Relaxed surfaces of BaRu2P2 (I4/mmm)

Miller indices refer to the conventional cell with roughly a = 4.0 Å, c = 12.3 Å. A slab's termination, or an adsorbate's site, needn't be the most stable one. Unless it was free, the lattice is the bulk crystal's, which may come from another functional.

A (001) slab with H2O added as an adsorbate (Ba4H2OP8Ru8), relaxed in RPBE with the first 13 atoms held:
23
Lattice="5.7719 0 0 0 5.7719 0 0 0 28.1606" pbc="T T F"
Ba 0 0 7.053
P 2.886 0 8.562
P 0 2.886 8.562
Ru 1.452 1.452 9.742
Ru 4.32 1.452 9.742
Ru 1.452 4.32 9.742
Ru 4.32 4.32 9.742
P 0 0 10.877
P 2.886 2.886 10.883
Ba 2.886 0 12.83
Ba 0 2.886 12.83
P 0 0 14.777
P 2.886 2.886 14.783
Ru 1.436 1.435 15.916
Ru 4.336 1.436 15.919
Ru 1.437 4.337 15.918
Ru 4.335 4.336 15.914
P 2.888 0.002 17.093
P 0.002 2.887 17.09
Ba 2.848 2.86 18.669
H 5.439 4.274 19.155
H 4.436 5.406 19.198
O 4.849 4.742 19.797

A (001) slab with H2O added as an adsorbate (Ba4H2OP8Ru8), relaxed in RPBE with the first 13 atoms held:
23
Lattice="5.7719 0 0 0 5.7719 0 0 0 28.1606" pbc="T T F"
Ba 0 0 7.053
P 2.886 0 8.562
P 0 2.886 8.562
Ru 1.452 1.452 9.742
Ru 4.32 1.452 9.742
Ru 1.452 4.32 9.742
Ru 4.32 4.32 9.742
P 0 0 10.877
P 2.886 2.886 10.883
Ba 2.886 0 12.83
Ba 0 2.886 12.83
P 0 0 14.777
P 2.886 2.886 14.783
Ru 1.435 1.435 15.917
Ru 4.337 1.435 15.917
Ru 1.435 4.337 15.915
Ru 4.337 4.337 15.916
P 0.001 2.886 17.083
P 2.886 5.77 17.082
Ba 2.893 2.876 18.686
O 3.14 2.312 21.616
H 3.961 1.984 22.03
H 2.429 1.983 22.198

A (001) slab with NH3 added as an adsorbate (Ba4H3NP8Ru8), relaxed in RPBE with the first 13 atoms held:
24
Lattice="5.7719 0 0 0 5.7719 0 0 0 28.1606" pbc="T T F"
Ba 0 0 7.053
P 2.886 0 8.562
P 0 2.886 8.562
Ru 1.452 1.452 9.742
Ru 4.32 1.452 9.742
Ru 1.452 4.32 9.742
Ru 4.32 4.32 9.742
P 0 0 10.877
P 2.886 2.886 10.883
Ba 2.886 0 12.83
Ba 0 2.886 12.83
P 0 0 14.777
P 2.886 2.886 14.783
Ru 1.435 1.435 15.915
Ru 4.337 1.435 15.915
Ru 1.435 4.337 15.914
Ru 4.337 4.337 15.915
P 2.886 0 17.082
P 0 2.886 17.082
Ba 2.887 2.885 18.688
N 2.958 2.814 21.786
H 3.635 2.137 22.157
H 2.06 2.558 22.214
H 3.214 3.712 22.214
